Relaxed structures: F-43m InAs(110) on I41/amd CaCrO4(101)

4 cells of InAs(110) on 3 of CaCrO4(101), with [001] along [1-1-1]; the film is strained by +2.7% and −3.9% in the plane and +0.8% along its normal. The learned potential PET-MAD placed the film on the substrate, for up to three pairs of terminations. DFT then relaxed up to 6 Å on each side of the interface, with the rest of the substrate held and the rest of the film rigid, and the same atoms of each slab alone.

The interface (44 As, 24 Ca, 24 Cr, 44 In and 96 O atoms), relaxed in r2SCAN+rVV10:
232
Lattice="5.9858 0 0 -1.0817 17.2747 0 0 0 56" pbc="T T F"
Ca 0.833 0.633 7.239
O 5.141 2.215 7.214
O 3.517 4.336 7.209
Ca 2.468 6.391 7.239
O 0.79 7.973 7.214
O 5.152 10.094 7.209
Ca 4.102 12.15 7.239
O 2.425 13.731 7.214
O 0.801 15.853 7.209
O 0.614 5 7.731
O 2.249 10.758 7.731
O 3.884 16.516 7.731
O 2.549 1.915 7.878
Cr 3.867 2.924 7.945
O 4.184 7.673 7.878
Cr -0.484 8.682 7.945
O -0.167 13.431 7.878
Cr 1.15 14.44 7.945
Cr 0.825 5.148 9.325
Cr 2.46 10.907 9.325
Cr 4.094 16.665 9.325
O 0.512 0.386 9.46
O 2.146 6.144 9.46
O 3.781 11.903 9.46
O 4.126 3.127 9.558
O -0.225 8.885 9.558
O 1.409 14.643 9.558
O 1.078 3.697 10.043
O 2.713 9.456 10.043
O 4.348 15.214 10.043
O 3.856 0.032 10.052
O 5.49 5.791 10.052
O 1.139 11.549 10.052
Ca 2.226 1.683 10.433
Ca 3.861 7.441 10.433
Ca -0.49 13.2 10.433
Ca 5.16 3.901 11.609
Ca 0.809 9.659 11.609
Ca 2.444 15.417 11.609
O 0.291 1.861 12.04
O 3.505 5.53 12.04
O 1.926 7.619 12.04
O 5.139 11.288 12.04
O 3.561 13.378 12.04
O 0.788 17.046 12.04
O 3.284 2.482 12.364
O 4.919 8.24 12.364
O 0.568 13.998 12.364
O 0.871 5.181 12.707
O 2.505 10.939 12.707
O 4.14 16.697 12.707
Cr 0.553 0.418 12.802
Cr 2.188 6.176 12.802
Cr 3.822 11.934 12.802
Cr 3.546 2.679 13.984
Cr 5.181 8.438 13.984
Cr 0.83 14.196 13.984
O 4.863 3.674 14.079
O 0.512 9.433 14.079
O 2.147 15.191 14.079
O 0.815 0.616 14.423
O 2.45 6.374 14.423
O 4.084 12.132 14.423
O 3.808 1.236 14.747
O 2.229 3.325 14.747
O 5.442 6.994 14.747
O 3.864 9.084 14.747
O 1.091 12.752 14.747
O -0.487 14.842 14.747
Ca 0.553 4.941 15.166
Ca 2.188 10.699 15.166
Ca 3.822 16.457 15.166
Ca 1.911 1.444 16.348
Ca 3.546 7.202 16.348
Ca -0.805 12.961 16.348
O 0.235 3.06 16.767
O 4.642 5.149 16.767
O 1.87 8.818 16.767
O 0.291 10.907 16.767
O 3.505 14.576 16.767
O 1.926 16.666 16.767
O 0.015 0.011 17.091
O 1.649 5.769 17.091
O 3.284 11.527 17.091
O 3.587 2.711 17.435
O 5.222 8.469 17.435
O 0.871 14.227 17.435
Cr 4.904 3.706 17.53
Cr 0.553 9.464 17.53
Cr 2.188 15.222 17.53
Cr 0.277 0.209 18.712
Cr 1.911 5.967 18.712
Cr 3.546 11.725 18.712
O 1.593 1.204 18.806
O 3.228 6.962 18.806
O 4.863 12.72 18.806
O 5.166 3.904 19.15
O 0.815 9.662 19.15
O 2.45 15.42 19.15
O 4.945 0.855 19.474
O 2.173 4.524 19.474
O 0.594 6.613 19.474
O 3.808 10.282 19.474
O 2.229 12.371 19.474
O -0.543 16.04 19.474
Ca 3.262 2.472 19.887
Ca 4.937 8.231 19.907
Ca 0.554 14.008 19.888
Ca 0.252 4.708 21.042
Ca 1.925 10.465 21.119
Ca 3.509 16.256 21.076
O 4.592 6.346 21.401
O 4.547 14.142 21.359
O 2.977 0.622 21.51
O 1.354 2.662 21.509
O 3.107 8.489 21.467
O 0.308 12.162 21.477
O 4.367 3.325 21.732
O 1.94 6.066 22.004
O 1.296 15.07 22.022
O 0.343 0.172 22.096
O 3.688 11.67 22.107
Cr 1.627 1.217 22.234
Cr 3.298 7.007 22.157
O 0.189 8.761 22.232
Cr 4.923 12.764 22.164
Cr 4.551 3.455 23.359
O -0.196 4.55 23.554
Cr 1.79 15.027 23.575
O 3.211 15.872 23.591
O 3.526 7.116 23.746
O 1.769 10.196 23.703
O 5.135 13.051 23.74
O 1.82 1.354 23.834
Cr 0.483 9.173 23.785
O 4.963 2.023 23.989
O 3.162 3.974 24.041
O 2.081 13.498 23.982
Ca 1.619 5.683 24.212
O 5.217 10.005 24.369
Ca 3.454 11.582 24.421
Ca 4.854 17.266 24.374
O 0.719 15.737 24.709
O 0.847 7.855 24.827
As 3.805 0.992 26.614
As 3.469 5.534 26.643
As 3.079 13.905 26.733
As 3.179 9.841 26.817
In 1.808 7.667 26.941
In 1.469 15.972 26.893
In 2.428 3.175 27.145
In 1.713 11.862 27.546
In 5.051 0.972 28.929
As 0.438 3.231 28.923
As -0.292 16.196 28.911
In 4.742 5.365 28.96
As 0.157 7.572 28.994
In 4.495 9.631 29.057
In 4.232 14.046 29.072
As -0.199 11.899 29.229
As 3.606 1.1 31.161
In 1.903 3.167 31.154
As 3.306 5.382 31.183
In 1.651 7.466 31.181
As 3.017 9.691 31.227
As 2.745 14.079 31.231
In 1.11 16.176 31.169
In 1.447 11.817 31.273
In 5.063 1.019 33.365
As 0.442 3.242 33.365
In 4.793 5.338 33.365
As 0.172 7.561 33.365
In 4.523 9.657 33.365
As -0.098 11.879 33.365
In 4.252 13.975 33.365
As -0.369 16.198 33.365
As 3.57 1.083 35.535
In 1.935 3.179 35.535
As 3.3 5.401 35.535
In 1.665 7.497 35.535
As 3.03 9.72 35.535
In 1.395 11.816 35.535
As 2.759 14.039 35.535
In 1.124 16.135 35.535
In 5.063 1.019 37.705
As 0.442 3.242 37.705
In 4.793 5.338 37.705
As 0.172 7.561 37.705
In 4.523 9.657 37.705
As -0.098 11.879 37.705
In 4.252 13.975 37.705
As -0.369 16.198 37.705
As 3.57 1.083 39.874
In 1.935 3.179 39.875
As 3.3 5.401 39.874
In 1.665 7.497 39.875
As 3.03 9.72 39.874
In 1.395 11.816 39.875
As 2.759 14.039 39.874
In 1.124 16.135 39.875
In 5.063 1.019 42.045
As 0.442 3.242 42.044
In 4.793 5.338 42.045
As 0.172 7.561 42.044
In 4.523 9.657 42.045
As -0.098 11.879 42.044
In 4.252 13.975 42.045
As -0.369 16.198 42.044
As 3.6 1.082 44.234
In 1.955 3.174 44.18
As 3.33 5.401 44.234
In 1.685 7.492 44.18
As 3.059 9.719 44.234
In 1.415 11.811 44.18
As 2.789 14.038 44.234
In 1.144 16.13 44.18
As 0.435 3.262 46.346
As 0.165 7.581 46.346
As -0.106 11.9 46.346
As -0.376 16.218 46.346
In 5.053 1.045 46.464
In 4.782 5.363 46.464
In 4.512 9.682 46.464
In 4.242 14.001 46.464
In 2.378 3.186 48.072
In 2.107 7.505 48.072
In 1.837 11.823 48.072
In 1.566 16.142 48.072
As 3.787 1.098 48.802
As 3.517 5.417 48.802
As 3.247 9.736 48.802
As 2.976 14.054 48.802

The strained slab of F-43m InAs(110) alone (44 As and 44 In atoms), relaxed in r2SCAN+rVV10:
88
Lattice="5.9858 0 0 -1.0817 17.2747 0 0 0 35.84" pbc="T T F"
As 3.814 1.091 6.823
As 3.545 5.41 6.822
As 3.274 9.728 6.823
As 3.004 14.047 6.823
In 2.405 3.178 7.553
In 2.135 7.497 7.553
In 1.863 11.816 7.553
In 1.593 16.134 7.553
In 5.079 1.037 9.162
In 4.809 5.356 9.161
In 4.539 9.675 9.162
In 4.268 13.994 9.162
As 0.463 3.254 9.278
As 0.193 7.573 9.278
As -0.079 11.892 9.278
As -0.349 16.211 9.278
As 3.627 1.074 11.392
In 1.983 3.167 11.446
As 3.357 5.393 11.392
In 1.713 7.485 11.446
As 3.087 9.713 11.392
In 1.442 11.804 11.446
As 2.816 14.031 11.392
In 1.171 16.122 11.446
In 5.09 1.012 13.581
As 0.469 3.235 13.581
In 4.82 5.331 13.581
As 0.199 7.553 13.581
In 4.549 9.649 13.581
As -0.072 11.872 13.581
In 4.279 13.968 13.581
As -0.342 16.191 13.581
As 3.597 1.075 15.751
In 1.962 3.171 15.751
As 3.327 5.394 15.751
In 1.692 7.49 15.751
As 3.056 9.713 15.751
In 1.421 11.809 15.751
As 2.786 14.031 15.751
In 1.151 16.127 15.751
In 5.09 1.012 17.921
As 0.469 3.235 17.921
In 4.82 5.331 17.921
As 0.199 7.553 17.921
In 4.549 9.649 17.921
As -0.072 11.872 17.921
In 4.279 13.968 17.921
As -0.342 16.191 17.921
As 3.597 1.075 20.091
In 1.962 3.171 20.091
As 3.327 5.394 20.091
In 1.692 7.49 20.091
As 3.056 9.713 20.091
In 1.421 11.809 20.091
As 2.786 14.031 20.091
In 1.151 16.127 20.091
In 5.09 1.012 22.261
As 0.469 3.235 22.261
In 4.82 5.331 22.261
As 0.199 7.553 22.261
In 4.549 9.649 22.261
As -0.072 11.872 22.261
In 4.279 13.968 22.261
As -0.342 16.191 22.261
In 1.982 3.167 24.396
In 1.712 7.485 24.396
In 1.441 11.804 24.396
In 1.171 16.122 24.396
As 3.627 1.075 24.45
As 3.356 5.393 24.45
As 3.086 9.712 24.45
As 2.815 14.03 24.45
As 0.462 3.255 26.563
As 0.192 7.574 26.563
As -0.079 11.892 26.563
As -0.349 16.211 26.563
In 5.08 1.037 26.681
In 4.809 5.356 26.681
In 4.539 9.675 26.681
In 4.268 13.993 26.681
In 2.404 3.179 28.288
In 2.134 7.497 28.288
In 1.863 11.816 28.288
In 1.593 16.135 28.288
As 3.814 1.091 29.018
As 3.544 5.41 29.018
As 3.273 9.728 29.018
As 3.003 14.047 29.018

The interface (44 As, 24 Ca, 24 Cr, 44 In and 96 O atoms), relaxed in r2SCAN+rVV10:
232
Lattice="5.9858 0 0 -1.0817 17.2747 0 0 0 57.6" pbc="T T F"
O 0.508 4.912 6.775
O 2.143 10.671 6.775
O 3.778 16.429 6.775
Cr 0.782 5.115 8.309
Cr 2.417 10.874 8.309
Cr 4.052 16.632 8.309
O 0.438 0.337 8.502
O 2.073 6.095 8.502
O 3.708 11.854 8.502
O 3.777 -0.001 9.078
O 1.036 3.635 9.076
O 5.411 5.757 9.078
O 2.671 9.393 9.076
O 1.06 11.515 9.078
O 4.306 15.151 9.076
Ca 2.052 1.549 9.482
Ca 3.687 7.307 9.482
Ca -0.665 13.065 9.482
Ca 5.25 3.968 10.703
Ca 0.899 9.726 10.703
Ca 2.534 15.484 10.703
O 0.259 1.831 11.103
O 3.468 5.504 11.106
O 1.893 7.589 11.103
O 5.103 11.262 11.106
O 3.528 13.347 11.103
O 0.752 17.021 11.106
O 3.294 2.49 11.371
O 4.929 8.248 11.371
O 0.578 14.006 11.371
Cr 0.533 0.401 11.848
O 0.862 5.171 11.785
Cr 2.167 6.16 11.848
O 2.497 10.93 11.785
Cr 3.802 11.918 11.848
O 4.131 16.688 11.785
Cr 3.53 2.668 12.995
Cr 5.165 8.426 12.995
Cr 0.814 14.184 12.995
O 4.832 3.653 13.112
O 0.481 9.411 13.112
O 2.116 15.169 13.112
O 0.815 0.616 13.438
O 2.45 6.374 13.438
O 4.084 12.132 13.438
O 3.808 1.236 13.762
O 2.229 3.325 13.762
O 5.442 6.994 13.762
O 3.864 9.084 13.762
O 1.091 12.752 13.762
O -0.487 14.842 13.762
Ca 0.553 4.941 14.182
Ca 2.188 10.699 14.182
Ca 3.822 16.457 14.182
Ca 1.911 1.444 15.363
Ca 3.546 7.202 15.363
Ca -0.805 12.961 15.363
O 0.235 3.06 15.782
O 4.642 5.149 15.782
O 1.87 8.818 15.782
O 0.291 10.907 15.782
O 3.505 14.576 15.782
O 1.926 16.666 15.782
O 0.015 0.011 16.107
O 1.649 5.769 16.107
O 3.284 11.527 16.107
O 3.587 2.711 16.45
Cr 4.904 3.706 16.545
O 5.222 8.469 16.45
Cr 0.553 9.464 16.545
O 0.871 14.227 16.45
Cr 2.188 15.222 16.545
Cr 0.277 0.209 17.727
Cr 1.911 5.967 17.727
Cr 3.546 11.725 17.727
O 1.593 1.204 17.822
O 3.228 6.962 17.822
O 4.863 12.72 17.822
O 5.166 3.904 18.166
O 0.815 9.662 18.166
O 2.45 15.42 18.166
O 4.945 0.855 18.49
O 2.173 4.524 18.49
O 0.594 6.613 18.49
O 3.808 10.282 18.49
O 2.229 12.371 18.49
O -0.543 16.04 18.49
Ca 3.269 2.47 18.909
Ca 4.904 8.229 18.909
Ca 0.553 13.987 18.909
Ca 0.277 4.732 20.091
Ca 1.911 10.49 20.091
Ca 3.546 16.248 20.091
O 2.952 0.589 20.51
O 1.373 2.679 20.51
O 4.586 6.347 20.51
O 3.007 8.437 20.51
O 0.235 12.106 20.51
O 4.642 14.195 20.51
O 4.366 3.299 20.834
O 0.015 9.057 20.834
O 1.649 14.815 20.834
O 0.346 0.256 21.122
O 1.964 6.009 21.144
O 3.615 11.776 21.181
Cr 1.647 1.246 21.259
Cr 3.271 6.995 21.264
Cr 4.925 12.766 21.282
Cr 4.601 3.502 22.432
Cr 0.266 9.248 22.432
Cr 1.977 15.021 22.411
O -0.078 4.498 22.535
O 1.585 10.229 22.543
O 3.293 16.001 22.453
O 1.842 1.403 22.912
O 3.463 7.149 22.917
O 5.173 12.935 22.922
O 4.865 2.057 23.172
O 3.262 4.12 23.182
O 0.508 7.8 23.187
O 4.926 9.887 23.192
O 2.243 13.586 23.195
O 0.708 15.698 23.208
Ca 4.886 17.246 23.429
Ca 1.545 5.708 23.521
Ca 3.218 11.464 23.516
Ca 3.028 2.305 24.715
Ca 4.656 8.071 24.684
Ca 0.51 13.883 24.708
O 4.766 15.414 25.047
O 4.22 0.243 25.145
O 1.415 11.77 25.24
O -0.298 6.013 25.293
O 1.336 3.932 25.356
O 2.978 9.628 25.437
O 4.661 3.55 25.672
O 0.288 9.293 25.741
O 2.222 15.086 25.901
Cr 3.508 16.085 25.884
Cr -0.076 4.526 26.002
Cr 1.546 10.287 25.994
O 4.054 16.383 27.416
O -0.049 4.642 27.658
O 1.535 10.539 27.723
As 2.795 2.054 28.468
As 2.552 6.291 28.452
As 1.534 14.963 28.791
In 4.217 4.229 28.957
As 2.779 10.725 29.013
In 3.018 17.148 29.146
In 3.912 8.27 29.294
In 3.368 13.319 29.422
In 1.503 2.079 30.784
In 1.357 6.274 30.856
As -0.155 4.155 31.041
In 0.975 10.731 31.046
As -1.075 17.171 31.019
As -0.26 8.434 31.107
As -0.748 12.793 31.156
In 0.553 15.085 31.194
As 2.873 2.033 33.13
In 4.59 0.021 33.232
In 4.342 4.205 33.213
As 2.693 6.303 33.169
In 4.085 8.505 33.223
As 2.429 10.613 33.239
In 3.719 12.87 33.307
As 2.169 15.021 33.26
In 1.476 2.073 35.391
As -0.159 4.17 35.391
In 1.206 6.392 35.391
As -0.43 8.488 35.391
In 0.935 10.711 35.391
As -0.7 12.807 35.391
In 0.665 15.029 35.391
As -0.97 17.125 35.391
As 2.969 2.01 37.56
In 4.334 4.233 37.561
As 2.699 6.329 37.56
In 4.063 8.551 37.561
As 2.428 10.648 37.56
In 3.793 12.87 37.561
As 2.158 14.966 37.56
In 3.522 17.189 37.561
In 1.476 2.073 39.731
As -0.159 4.17 39.73
In 1.206 6.392 39.731
As -0.43 8.488 39.73
In 0.935 10.711 39.731
As -0.7 12.807 39.73
In 0.665 15.029 39.731
As -0.97 17.125 39.73
As 2.969 2.01 41.9
In 4.334 4.233 41.9
As 2.699 6.329 41.9
In 4.063 8.551 41.9
As 2.428 10.648 41.9
In 3.793 12.87 41.9
As 2.158 14.966 41.9
In 3.522 17.189 41.9
In 1.476 2.073 44.07
As -0.159 4.17 44.07
In 1.206 6.392 44.07
As -0.43 8.488 44.07
In 0.935 10.711 44.07
As -0.7 12.807 44.07
In 0.665 15.029 44.07
As -0.97 17.125 44.07
In 4.314 4.238 46.206
In 4.043 8.556 46.206
In 3.773 12.875 46.206
In 3.502 17.194 46.206
As 2.939 2.011 46.26
As 2.669 6.33 46.26
As 2.398 10.648 46.26
As 2.128 14.967 46.26
As -0.152 4.149 48.372
As -0.422 8.468 48.372
As -0.693 12.786 48.372
As -0.963 17.105 48.372
In 1.486 2.048 48.49
In 1.216 6.367 48.49
In 0.946 10.685 48.49
In 0.675 15.004 48.49
In 3.891 4.225 50.098
In 3.621 8.544 50.098
In 3.351 12.863 50.098
In 3.08 17.181 50.098
As 2.752 1.995 50.828
As 2.482 6.313 50.828
As 2.211 10.632 50.828
As 1.941 14.951 50.828
